Relaxed structures from a DFT study of BCl3 adsorbed on amorphous SiO2 with 4.1 Si-CH3 per nm²

They can include metastable forms and reference structures, such as a clean host or a free molecule. Learned potentials proposed many of the starting structures, and made any amorphous part.

A slab (BC6Cl3H24O54Si29), relaxed in r2SCAN+rVV10 with the first 34 atoms held:
117
Lattice="12.0481 0 0 -0.1842 12.0409 0 0 0 32" pbc="T T F"
H 6.495 8.504 5
H 1.397 2.37 5.221
H 5.891 4.253 5.189
H 11.44 11.547 5.236
O 0.269 11.591 5.618
O 0.771 2.226 5.933
O 8.161 3.645 6.092
H 10.633 4.226 6.212
Si 6.606 3.958 6.436
Si 6.571 8.685 6.449
Si 0.771 0.764 6.654
O 7.192 10.182 6.744
H 2.94 4.14 6.884
Si 9.444 3.98 7.027
O 5.941 2.668 7.147
O 7.549 7.546 7.092
O 5.076 8.57 7.086
O 2.237 0.405 7.21
O 6.488 5.182 7.481
O 9.145 0.083 7.704
O 11.695 0.874 7.784
O 9.067 5.368 7.81
O 3.884 10.753 7.875
O 9.703 2.679 7.951
Si 7.654 6.183 7.968
Si 7.948 10.878 8
Si 3.326 0.06 8.346
Si 10.2 1.178 8.301
Si 4.285 9.267 8.312
O 8.806 9.659 8.647
O 2.967 8.441 8.835
O 6.863 11.426 9.101
O 5.329 9.28 9.562
O 2.308 11.819 9.685
Si 3 4.308 8.334
O 2.995 5.902 8.476
O 4.468 1.166 8.658
Si 5.358 2.517 8.669
O 4.369 3.746 8.986
O 1.779 3.64 9.169
O 7.328 6.447 9.531
Si 2.847 7.031 9.591
O 6.508 2.616 9.827
O 10.333 1.079 9.9
Si 9.223 9.476 10.203
O 1.418 6.814 10.332
O 10.705 10.033 10.438
O 11.698 3.271 10.562
O 4.145 7.035 10.577
Si 1.267 3.341 10.679
O 9.04 7.964 10.714
Si 7.107 11.448 10.711
O 9.015 3.137 10.813
Si 10.437 2.329 10.928
Si 4.978 8.402 10.916
Si 7.577 2.394 11.03
Si 7.697 7.085 10.968
Si 2.024 0.322 11.128
O 7.935 0.829 11.062
O 8.203 10.345 11.093
O 1.963 1.957 11.2
O 0.338 11.854 11.349
O 6.419 7.963 11.511
O 1.619 4.595 11.685
Si 11.465 10.602 11.743
O 5.889 11.222 11.748
Si 1.159 6.165 11.802
O 3.968 9.257 11.845
O 8.035 5.998 12.094
O 0.353 9.359 12.183
O 2.793 11.673 12.249
O 10.742 1.772 12.4
O 11.717 6.223 12.447
O 7.086 2.697 12.551
Cl 4.635 4.709 12.655
O 1.959 7.201 12.79
Si 3.388 10.317 12.931
O 10.425 11.187 12.86
H 10.408 4.337 13.161
H 8.908 3.5 13.263
Si 1.178 8.554 13.321
Si 6.009 11.178 13.409
Si 10.351 0.648 13.502
Si 8.581 5.876 13.638
C 9.488 4.269 13.742
H 7.112 9.05 13.687
H 8.323 10.322 13.71
O 6.247 0.652 13.949
O 8.796 0.958 13.872
Si 7.384 1.79 13.91
O 2.278 9.587 13.864
O 4.571 10.666 13.945
Si 11.316 6.679 14.003
O 9.732 7.015 13.965
C 7.32 10.062 14.038
B 3.795 4.222 14.088
Cl 3.205 2.595 14.267
O 0.077 8.056 14.388
H 6.705 7.104 14.627
H 0.413 0.67 14.731
H 6.431 5.374 14.721
H 9.742 3.959 14.752
H -0.001 4.447 14.849
C 7.191 6.145 14.818
C 11.41 0.812 14.993
H 7.291 10.059 15.13
C 11.879 5.44 15.262
Cl 3.581 5.365 15.393
H 11.305 1.797 15.453
C 7.164 2.729 15.476
H 6.135 3.092 15.539
H 7.832 3.565 15.644
H 11.15 0.058 15.738
H 0.769 5.793 15.69
H 7.549 6.151 15.85
H 11.162 5.348 16.08
H 7.294 2.013 16.292

A slab (BC6Cl3H24O54Si29), relaxed in r2SCAN+rVV10 with the first 34 atoms held:
117
Lattice="12.0481 0 0 -0.1842 12.0409 0 0 0 32" pbc="T T F"
H 6.495 8.504 5
H 1.397 2.37 5.221
H 5.891 4.253 5.189
H 11.44 11.547 5.236
O 0.269 11.591 5.618
O 0.771 2.226 5.933
O 8.161 3.645 6.092
H 10.633 4.226 6.212
Si 6.606 3.958 6.436
Si 6.571 8.685 6.449
Si 0.771 0.764 6.654
O 7.192 10.182 6.744
H 2.94 4.14 6.884
Si 9.444 3.98 7.027
O 5.941 2.668 7.147
O 7.549 7.546 7.092
O 5.076 8.57 7.086
O 2.237 0.405 7.21
O 6.488 5.182 7.481
O 9.145 0.083 7.704
O 11.695 0.874 7.784
O 9.067 5.368 7.81
O 3.884 10.753 7.875
O 9.703 2.679 7.951
Si 7.654 6.183 7.968
Si 7.948 10.878 8
Si 3.326 0.06 8.346
Si 10.2 1.178 8.301
Si 4.285 9.267 8.312
O 8.806 9.659 8.647
O 2.967 8.441 8.835
O 6.863 11.426 9.101
O 5.329 9.28 9.562
O 2.308 11.819 9.685
Si 2.999 4.309 8.335
O 2.993 5.903 8.479
O 4.468 1.165 8.659
Si 5.356 2.518 8.666
O 4.367 3.745 8.985
O 1.779 3.639 9.173
O 7.329 6.456 9.526
Si 2.849 7.031 9.597
O 6.513 2.62 9.815
O 10.336 1.089 9.901
Si 9.223 9.486 10.204
O 1.423 6.811 10.344
O 10.7 10.051 10.444
O 11.709 3.279 10.579
O 4.146 7.032 10.586
Si 1.28 3.345 10.688
O 9.044 7.974 10.713
Si 7.105 11.456 10.711
O 9.016 3.143 10.817
Si 10.442 2.339 10.93
Si 4.983 8.399 10.917
Si 7.572 2.407 11.026
Si 7.705 7.089 10.961
Si 2.025 0.322 11.128
O 7.926 0.839 11.066
O 8.202 10.354 11.094
O 1.972 1.956 11.205
O 0.339 11.859 11.358
O 6.425 7.961 11.513
O 1.657 4.594 11.691
O 5.885 11.223 11.744
Si 1.178 6.158 11.817
Si 11.456 10.615 11.754
O 3.974 9.253 11.851
O 8.062 5.99 12.068
O 0.333 9.365 12.198
O 2.798 11.67 12.244
O 10.742 1.781 12.403
O 7.056 2.723 12.537
O 11.733 6.202 12.464
O 1.961 7.215 12.797
Si 3.387 10.313 12.931
O 10.417 11.205 12.871
H 10.408 4.326 13.171
H 8.917 3.475 13.269
Si 1.167 8.559 13.327
Si 6.004 11.186 13.405
Si 10.334 0.668 13.508
Si 8.575 5.858 13.62
C 9.483 4.256 13.745
H 7.123 9.067 13.688
H 8.322 10.347 13.715
O 6.232 0.665 13.933
O 8.775 0.986 13.862
Si 7.359 1.813 13.896
O 2.271 9.593 13.865
O 4.569 10.67 13.945
Si 11.315 6.668 14.013
O 9.725 6.989 13.977
C 7.321 10.08 14.04
Cl 3.241 2.063 14.345
O 0.069 8.05 14.394
H 6.326 5.41 14.466
H 6.723 7.12 14.596
C 7.12 6.111 14.725
H 0.381 0.707 14.772
H 9.733 3.958 14.761
Cl 3.504 5.018 14.834
H -0.019 4.436 14.867
C 11.373 0.847 15.013
H 7.288 10.076 15.132
C 11.878 5.434 15.277
H 6.126 3.212 15.449
B 3.016 3.436 15.375
H 11.256 1.837 15.459
C 7.119 2.76 15.454
H 7.844 3.538 15.663
H 0.778 5.779 15.692
H 11.103 0.102 15.764
H 7.367 5.982 15.78
H 11.171 5.353 16.105
H 7.143 2.036 16.273
Cl 2.314 3.239 16.959

A slab (BC6Cl3H24O54Si29), relaxed in r2SCAN+rVV10 with the first 34 atoms held:
117
Lattice="12.0481 0 0 -0.1842 12.0409 0 0 0 32" pbc="T T F"
H 6.495 8.504 5
H 1.397 2.37 5.221
H 5.891 4.253 5.189
H 11.44 11.547 5.236
O 0.269 11.591 5.618
O 0.771 2.226 5.933
O 8.161 3.645 6.092
H 10.633 4.226 6.212
Si 6.606 3.958 6.436
Si 6.571 8.685 6.449
Si 0.771 0.764 6.654
O 7.192 10.182 6.744
H 2.94 4.14 6.884
Si 9.444 3.98 7.027
O 5.941 2.668 7.147
O 7.549 7.546 7.092
O 5.076 8.57 7.086
O 2.237 0.405 7.21
O 6.488 5.182 7.481
O 9.145 0.083 7.704
O 11.695 0.874 7.784
O 9.067 5.368 7.81
O 3.884 10.753 7.875
O 9.703 2.679 7.951
Si 7.654 6.183 7.968
Si 7.948 10.878 8
Si 3.326 0.06 8.346
Si 10.2 1.178 8.301
Si 4.285 9.267 8.312
O 8.806 9.659 8.647
O 2.967 8.441 8.835
O 6.863 11.426 9.101
O 5.329 9.28 9.562
O 2.308 11.819 9.685
Si 2.995 4.306 8.333
O 2.991 5.9 8.477
O 4.469 1.164 8.658
Si 5.354 2.518 8.665
O 4.362 3.743 8.986
O 1.772 3.633 9.163
O 7.334 6.454 9.529
Si 2.851 7.03 9.592
O 6.51 2.623 9.814
O 10.333 1.087 9.901
Si 9.225 9.487 10.204
O 1.422 6.816 10.334
O 10.703 10.051 10.441
O 11.704 3.275 10.58
O 4.148 7.027 10.58
Si 1.275 3.341 10.679
O 9.045 7.976 10.716
Si 7.105 11.455 10.711
O 9.012 3.144 10.818
Si 10.435 2.337 10.93
Si 4.981 8.397 10.915
Si 7.568 2.407 11.025
Si 7.707 7.089 10.965
Si 2.029 0.32 11.132
O 7.923 0.84 11.065
O 8.204 10.356 11.093
O 1.971 1.956 11.2
O 0.343 11.856 11.365
O 6.424 7.959 11.512
O 1.657 4.595 11.674
O 5.885 11.221 11.744
Si 1.172 6.158 11.802
O 3.965 9.249 11.842
Si 11.456 10.612 11.755
O 8.07 5.997 12.078
O 0.327 9.359 12.204
O 2.802 11.668 12.247
O 10.729 1.776 12.404
O 11.722 6.205 12.436
O 7.046 2.72 12.535
O 1.956 7.204 12.793
Si 3.385 10.307 12.93
O 10.411 11.2 12.866
H 10.39 4.312 13.159
H 8.915 3.44 13.298
Si 1.166 8.549 13.328
Si 6 11.185 13.405
Si 10.317 0.66 13.504
Si 8.573 5.84 13.631
C 9.477 4.237 13.75
H 7.12 9.075 13.701
H 8.325 10.351 13.705
O 6.203 0.667 13.933
O 8.755 0.971 13.853
Si 7.342 1.806 13.893
O 2.269 9.585 13.864
O 4.576 10.64 13.942
Si 11.337 6.637 14.003
O 9.744 6.943 14.015
C 7.326 10.09 14.041
Cl 3.195 2.947 14.123
H 6.289 5.459 14.442
O 0.071 8.03 14.394
H 6.769 7.142 14.639
C 7.115 6.111 14.731
H 0.363 0.725 14.752
H 9.751 3.962 14.766
H -0.04 4.369 14.805
C 11.355 0.839 15.008
H 7.301 10.097 15.134
C -0.056 5.382 15.201
H 6.154 3.271 15.429
H 0.97 5.663 15.448
H 11.221 1.819 15.471
C 7.116 2.755 15.452
H 11.111 0.076 15.749
B 3.271 2.325 15.744
H 7.883 3.485 15.685
H 7.347 5.932 15.782
Cl 3.106 0.624 16.041
H 11.423 5.379 16.133
H 7.075 2.026 16.266
Cl 3.504 3.426 17.08

A slab (BC6Cl3H24O54Si29), relaxed in r2SCAN+rVV10 with the first 34 atoms held:
117
Lattice="12.0481 0 0 -0.1842 12.0409 0 0 0 32" pbc="T T F"
H 6.495 8.504 5
H 1.397 2.37 5.221
H 5.891 4.253 5.189
H 11.44 11.547 5.236
O 0.269 11.591 5.618
O 0.771 2.226 5.933
O 8.161 3.645 6.092
H 10.633 4.226 6.212
Si 6.606 3.958 6.436
Si 6.571 8.685 6.449
Si 0.771 0.764 6.654
O 7.192 10.182 6.744
H 2.94 4.14 6.884
Si 9.444 3.98 7.027
O 5.941 2.668 7.147
O 7.549 7.546 7.092
O 5.076 8.57 7.086
O 2.237 0.405 7.21
O 6.488 5.182 7.481
O 9.145 0.083 7.704
O 11.695 0.874 7.784
O 9.067 5.368 7.81
O 3.884 10.753 7.875
O 9.703 2.679 7.951
Si 7.654 6.183 7.968
Si 7.948 10.878 8
Si 3.326 0.06 8.346
Si 10.2 1.178 8.301
Si 4.285 9.267 8.312
O 8.806 9.659 8.647
O 2.967 8.441 8.835
O 6.863 11.426 9.101
O 5.329 9.28 9.562
O 2.308 11.819 9.685
Si 2.995 4.307 8.334
O 2.992 5.901 8.477
O 4.469 1.164 8.658
Si 5.354 2.518 8.665
O 4.362 3.743 8.986
O 1.772 3.636 9.165
O 7.333 6.455 9.528
Si 2.851 7.03 9.593
O 6.51 2.623 9.814
O 10.333 1.087 9.901
Si 9.225 9.487 10.204
O 1.423 6.814 10.336
O 10.703 10.05 10.442
O 11.705 3.275 10.581
O 4.148 7.028 10.581
Si 1.276 3.341 10.681
O 9.045 7.976 10.716
Si 7.105 11.456 10.711
O 9.012 3.144 10.818
Si 10.436 2.336 10.931
Si 4.981 8.397 10.916
Si 7.568 2.407 11.024
Si 7.706 7.089 10.964
Si 2.028 0.32 11.132
O 7.924 0.841 11.063
O 8.204 10.357 11.093
O 1.973 1.956 11.201
O 0.341 11.859 11.362
O 6.424 7.96 11.513
O 1.656 4.594 11.68
O 5.886 11.223 11.744
Si 1.172 6.157 11.805
O 3.966 9.25 11.843
Si 11.457 10.613 11.754
O 8.068 5.995 12.075
O 0.332 9.363 12.201
O 2.799 11.667 12.248
O 10.728 1.776 12.404
O 11.722 6.205 12.439
O 7.046 2.72 12.535
O 1.955 7.204 12.795
Si 3.385 10.307 12.93
O 10.411 11.2 12.866
H 10.392 4.314 13.163
H 8.916 3.442 13.298
Si 1.165 8.551 13.327
Si 5.999 11.188 13.405
Si 10.315 0.659 13.504
Si 8.571 5.841 13.629
H 7.118 9.077 13.703
H 8.325 10.351 13.709
C 9.476 4.239 13.751
O 6.201 0.67 13.934
O 8.753 0.97 13.851
Si 7.341 1.808 13.893
O 2.27 9.584 13.865
O 4.575 10.643 13.941
Si 11.332 6.643 14.003
O 9.738 6.948 14.01
C 7.324 10.092 14.043
Cl 3.04 2.846 14.228
H 6.287 5.454 14.44
O 0.067 8.036 14.391
H 6.76 7.14 14.629
C 7.111 6.11 14.727
H 0.359 0.711 14.751
H 9.746 3.964 14.769
H -0.051 4.378 14.822
C 11.353 0.838 15.008
H 7.299 10.1 15.136
C -0.07 5.394 15.212
H 6.146 3.259 15.434
H 11.228 1.822 15.464
C 7.115 2.756 15.452
H 0.954 5.677 15.466
H 7.874 3.497 15.679
H 11.102 0.081 15.754
B 3.215 2.176 15.822
H 7.342 5.938 15.779
Cl 3.022 0.472 16.084
H 11.401 5.397 16.139
H 7.089 2.029 16.267
Cl 3.575 3.229 17.167

A slab (BC6Cl3H24O54Si29), relaxed in r2SCAN+rVV10 with the first 34 atoms held:
117
Lattice="12.0481 0 0 -0.1842 12.0409 0 0 0 32" pbc="T T F"
H 6.495 8.504 5
H 1.397 2.37 5.221
H 5.891 4.253 5.189
H 11.44 11.547 5.236
O 0.269 11.591 5.618
O 0.771 2.226 5.933
O 8.161 3.645 6.092
H 10.633 4.226 6.212
Si 6.606 3.958 6.436
Si 6.571 8.685 6.449
Si 0.771 0.764 6.654
O 7.192 10.182 6.744
H 2.94 4.14 6.884
Si 9.444 3.98 7.027
O 5.941 2.668 7.147
O 7.549 7.546 7.092
O 5.076 8.57 7.086
O 2.237 0.405 7.21
O 6.488 5.182 7.481
O 9.145 0.083 7.704
O 11.695 0.874 7.784
O 9.067 5.368 7.81
O 3.884 10.753 7.875
O 9.703 2.679 7.951
Si 7.654 6.183 7.968
Si 7.948 10.878 8
Si 3.326 0.06 8.346
Si 10.2 1.178 8.301
Si 4.285 9.267 8.312
O 8.806 9.659 8.647
O 2.967 8.441 8.835
O 6.863 11.426 9.101
O 5.329 9.28 9.562
O 2.308 11.819 9.685
Si 2.991 4.299 8.334
O 2.974 5.894 8.476
O 4.465 1.166 8.655
Si 5.351 2.518 8.662
O 4.362 3.745 8.983
O 1.776 3.615 9.168
O 7.334 6.449 9.53
Si 2.858 7.028 9.587
O 6.509 2.62 9.801
O 10.337 1.089 9.901
Si 9.223 9.488 10.209
O 1.43 6.829 10.339
O 10.695 10.055 10.495
O 11.688 3.291 10.565
O 4.157 7.018 10.57
Si 1.259 3.327 10.678
O 9.047 7.972 10.707
Si 7.1 11.453 10.713
O 8.996 3.144 10.816
Si 10.423 2.346 10.925
Si 4.987 8.391 10.91
Si 7.552 2.404 11.021
Si 7.709 7.089 10.963
Si 2.036 0.298 11.145
O 7.917 0.839 11.06
O 8.197 10.352 11.094
O 1.923 1.932 11.213
O 0.391 11.755 11.439
O 6.427 7.96 11.51
O 1.644 4.588 11.671
O 5.885 11.21 11.748
Si 1.179 6.152 11.792
O 3.961 9.237 11.826
Si 11.411 10.595 11.841
O 8.068 6.009 12.087
O 2.863 11.685 12.234
O 10.732 1.797 12.396
O 11.73 6.239 12.425
O 0.147 9.27 12.37
O 6.998 2.725 12.514
O 1.951 7.191 12.803
Si 3.413 10.31 12.913
O 10.383 11.255 12.918
H 10.318 4.267 13.164
H 8.803 3.476 13.259
Si 1.182 8.527 13.349
Si 6.009 11.182 13.414
Si 10.289 0.726 13.535
Si 8.552 5.856 13.646
C 9.399 4.224 13.749
H 7.18 9.098 13.684
H 8.35 10.405 13.748
O 8.717 1.027 13.834
O 2.262 9.598 13.807
O 6.178 0.667 13.921
Si 7.29 1.831 13.889
O 4.592 10.608 13.943
Si 11.33 6.475 14.014
O 9.781 6.91 14.009
C 7.35 10.11 14.053
H 0.167 4.222 14.413
H 6.283 5.541 14.523
O 0.158 7.883 14.529
H 6.789 7.225 14.636
H 9.645 3.898 14.756
C 7.125 6.194 14.759
H 0.273 0.814 14.916
C -0.006 5.107 15.027
C 11.262 1.04 15.054
H 7.301 10.089 15.144
H 11.171 2.095 15.32
C 7.021 2.782 15.436
H 6.001 3.173 15.435
H 0.953 5.446 15.427
H 7.7 3.603 15.636
H 7.389 6.058 15.809
H 10.9 0.447 15.894
H 11.422 4.835 15.878
B 0.261 8.329 16.081
Cl 0.056 10.135 16.071
H 7.091 2.072 16.265
Cl 1.914 7.793 16.636
Cl 10.946 7.491 16.958

A slab (BC6Cl3H24O54Si29), relaxed in r2SCAN+rVV10 with the first 34 atoms held:
117
Lattice="12.0481 0 0 -0.1842 12.0409 0 0 0 32" pbc="T T F"
H 6.495 8.504 5
H 1.397 2.37 5.221
H 5.891 4.253 5.189
H 11.44 11.547 5.236
O 0.269 11.591 5.618
O 0.771 2.226 5.933
O 8.161 3.645 6.092
H 10.633 4.226 6.212
Si 6.606 3.958 6.436
Si 6.571 8.685 6.449
Si 0.771 0.764 6.654
O 7.192 10.182 6.744
H 2.94 4.14 6.884
Si 9.444 3.98 7.027
O 5.941 2.668 7.147
O 7.549 7.546 7.092
O 5.076 8.57 7.086
O 2.237 0.405 7.21
O 6.488 5.182 7.481
O 9.145 0.083 7.704
O 11.695 0.874 7.784
O 9.067 5.368 7.81
O 3.884 10.753 7.875
O 9.703 2.679 7.951
Si 7.654 6.183 7.968
Si 7.948 10.878 8
Si 3.326 0.06 8.346
Si 10.2 1.178 8.301
Si 4.285 9.267 8.312
O 8.806 9.659 8.647
O 2.967 8.441 8.835
O 6.863 11.426 9.101
O 5.329 9.28 9.562
O 2.308 11.819 9.685
Si 2.996 4.304 8.335
O 2.992 5.898 8.477
O 4.47 1.164 8.658
Si 5.357 2.517 8.667
O 4.364 3.742 8.985
O 1.775 3.629 9.169
O 7.333 6.456 9.528
Si 2.854 7.029 9.592
O 6.514 2.623 9.814
O 10.332 1.086 9.902
Si 9.23 9.492 10.201
O 1.424 6.814 10.334
O 10.709 10.053 10.437
O 11.709 3.267 10.592
O 4.152 7.028 10.579
Si 1.281 3.337 10.688
O 9.049 7.979 10.714
Si 7.103 11.451 10.712
O 9.014 3.142 10.824
Si 10.436 2.331 10.937
Si 4.979 8.4 10.918
Si 7.568 2.405 11.03
Si 7.703 7.106 10.955
Si 2.03 0.319 11.133
O 7.916 0.837 11.069
O 8.212 10.36 11.091
O 1.977 1.953 11.213
O 0.342 11.857 11.367
O 6.426 7.967 11.511
O 1.662 4.593 11.679
O 5.886 11.196 11.742
Si 1.179 6.154 11.801
O 3.959 9.246 11.843
Si 11.455 10.614 11.756
O 8.076 6.003 12.066
O 0.319 9.356 12.206
O 2.8 11.665 12.247
O 10.719 1.774 12.415
O 11.727 6.196 12.437
O 7.054 2.726 12.539
O 1.954 7.205 12.792
Si 3.384 10.306 12.932
O 10.406 11.197 12.866
H 10.375 4.288 13.221
H 8.869 3.461 13.334
Si 1.167 8.551 13.325
Si 5.995 11.176 13.406
Si 10.303 0.653 13.512
Si 8.612 5.862 13.587
H 8.3 10.282 13.661
C 9.445 4.246 13.788
O 6.193 0.665 13.904
O 8.744 0.969 13.86
Si 7.327 1.805 13.9
H 7.05 9.051 13.88
O 2.264 9.588 13.863
O 4.566 10.645 13.946
Si 11.355 6.633 14.002
O 9.756 6.962 13.983
C 7.313 10.093 14.075
O 0.076 8.028 14.397
H 0.347 0.733 14.775
H 9.677 4 14.822
H -0.055 4.363 14.819
Cl 7.011 6.21 14.811
C 11.335 0.821 15.023
C -0.069 5.379 15.208
H 7.345 10.227 15.16
H 6.086 3.202 15.434
H 11.177 1.785 15.51
C 7.074 2.739 15.46
H 0.957 5.657 15.462
H 9.648 9.017 15.607
H 11.098 0.035 15.742
H 7.795 3.511 15.702
H 11.401 5.393 16.133
H 7.069 2.005 16.27
C 9.729 9.17 16.691
H 10.775 8.998 16.945
H 9.457 10.208 16.889
B 8.768 8.171 17.376
Cl 9.289 6.537 17.785
Cl 7.114 8.603 17.765
